Relaxed surfaces of TcBe3 (P63/mmc)

Miller indices refer to the conventional cell with roughly a = 4.7 Å, c = 3.9 Å. A slab's termination, or an adsorbate's site, needn't be the most stable one. Unless it was free, the lattice is the bulk crystal's, which may come from another functional.

A (10-10) slab (18 Be and 6 Tc atoms), relaxed in r2SCAN:
24
Lattice="3.8879 0 0 0 4.7582 0 0 0 25.4624" pbc="T T F"
Be 2.916 1.294 7.263
Be 2.916 3.464 7.263
Be 0.972 0 7.675
Tc 0.972 2.379 8.088
Tc 2.916 0 9.29
Be 2.916 2.379 9.393
Be 0.972 1.212 10.023
Be 0.972 3.546 10.023
Be 2.916 1.208 11.344
Be 2.916 3.55 11.344
Tc 0.972 0 12.02
Be 0.972 2.379 12.018
Be 2.916 0 13.444
Tc 2.916 2.379 13.442
Be 0.972 1.171 14.118
Be 0.972 3.588 14.118
Be 2.916 1.167 15.44
Be 2.916 3.591 15.44
Be 0.972 0 16.07
Tc 0.972 2.379 16.172
Tc 2.916 0 17.374
Be 2.916 2.379 17.787
Be 0.972 1.085 18.199
Be 0.972 3.673 18.199

A (11-20) slab (30 Be and 10 Tc atoms), relaxed in r2SCAN:
40
Lattice="3.8879 0 0 0 8.2415 0 0 0 26.394" pbc="T T F"
Be 0.972 3.476 7.397
Be 2.916 4.766 7.397
Be 0.972 1.482 8.356
Be 2.916 6.76 8.356
Tc 2.916 2.822 8.636
Tc 0.972 5.42 8.636
Be 2.916 0.65 9.404
Be 0.972 7.592 9.404
Be 0.972 3.445 9.792
Be 2.916 4.797 9.792
Tc 0.972 1.33 10.81
Tc 2.916 6.911 10.81
Be 2.916 2.766 10.884
Be 0.972 5.475 10.884
Be 2.916 0.636 12.017
Be 0.972 7.606 12.017
Be 0.972 3.434 12.055
Be 2.916 4.808 12.055
Be 0.972 1.316 13.197
Tc 2.916 2.611 13.197
Tc 0.972 5.631 13.197
Be 2.916 6.925 13.197
Be 0.972 3.434 14.339
Be 2.916 4.808 14.339
Be 2.916 0.636 14.377
Be 0.972 7.606 14.377
Be 2.916 2.766 15.51
Be 0.972 5.475 15.51
Tc 0.972 1.33 15.584
Tc 2.916 6.911 15.584
Be 0.972 3.445 16.602
Be 2.916 4.797 16.602
Be 2.916 0.65 16.99
Be 0.972 7.592 16.99
Tc 2.916 2.822 17.758
Tc 0.972 5.42 17.758
Be 0.972 1.482 18.038
Be 2.916 6.76 18.038
Be 0.972 3.476 18.997
Be 2.916 4.766 18.997

A (21-30) slab (42 Be and 14 Tc atoms, net moment 0.6 μB), relaxed in r2SCAN:
56
Lattice="3.8879 0 0 0 12.5891 0 0 0 26.4318" pbc="T T F"
Be 2.916 9.084 7.416
Be 0.972 7.814 7.626
Be 2.916 11.181 8.09
Tc 0.972 9.945 8.537
Be 2.916 0.975 8.877
Be 0.972 6.033 8.924
Tc 2.916 7.373 8.943
Be 0.972 12.268 8.873
Be 2.916 3.056 9.423
Be 2.916 9.504 9.778
Tc 0.972 1.756 9.99
Be 0.972 8.171 9.996
Be 2.916 5.371 10.055
Be 0.972 4.064 10.31
Tc 2.916 11.751 10.427
Be 0.972 10.379 10.73
Be 2.916 1.396 11.234
Be 2.916 7.679 11.175
Tc 0.972 6.253 11.374
Be 0.972 0.11 11.487
Tc 2.916 3.68 11.706
Be 2.916 9.923 11.995
Be 0.972 8.557 12.218
Be 0.972 2.3 12.261
Be 2.916 5.755 12.667
Be 2.916 12.258 12.727
Be 0.972 4.42 12.936
Tc 0.972 10.958 12.958
Be 2.916 1.874 13.496
Tc 2.916 7.925 13.474
Be 0.972 6.625 13.705
Be 0.972 0.539 13.765
Be 2.916 3.995 14.171
Be 2.916 10.326 14.214
Be 0.972 8.961 14.437
Tc 0.972 2.615 14.726
Be 2.916 6.184 14.945
Tc 2.916 0.042 15.057
Be 0.972 4.898 15.198
Be 0.972 11.205 15.257
Be 2.916 8.505 15.702
Tc 0.972 7.133 16.005
Be 2.916 2.231 16.122
Be 0.972 0.924 16.376
Tc 2.916 4.539 16.442
Be 2.916 10.713 16.436
Be 0.972 9.38 16.654
Be 0.972 3.239 17.009
Be 2.916 0.262 17.508
Tc 0.972 11.511 17.489
Be 0.972 5.32 17.555
Be 2.916 6.615 17.558
Tc 2.916 8.939 17.895
Be 0.972 7.702 18.342
Be 2.916 11.07 18.806
Be 0.972 9.8 19.016

A (0001) slab (18 Be and 6 Tc atoms), relaxed in r2SCAN:
24
Lattice="4.7582 0 0 -2.3791 4.1207 0 0 0 24.1598" pbc="T T F"
Be 1.141 0.659 7.164
Be 3.618 0.659 7.164
Be 2.379 2.804 7.164
Tc 0 2.747 7.398
Tc 2.379 1.374 9.145
Be 0 1.307 9.154
Be -1.247 3.467 9.154
Be 1.247 3.467 9.154
Be 1.172 0.676 11.099
Be 3.587 0.676 11.099
Tc 0 2.747 11.098
Be 2.379 2.768 11.099
Be 0 1.353 13.061
Tc 2.379 1.374 13.062
Be -1.207 3.444 13.061
Be 1.207 3.444 13.061
Be 1.132 0.653 15.006
Be 3.626 0.653 15.006
Tc 0 2.747 15.015
Be 2.379 2.814 15.006
Tc 2.379 1.374 16.761
Be 0 1.317 16.996
Be -1.239 3.462 16.996
Be 1.239 3.462 16.996
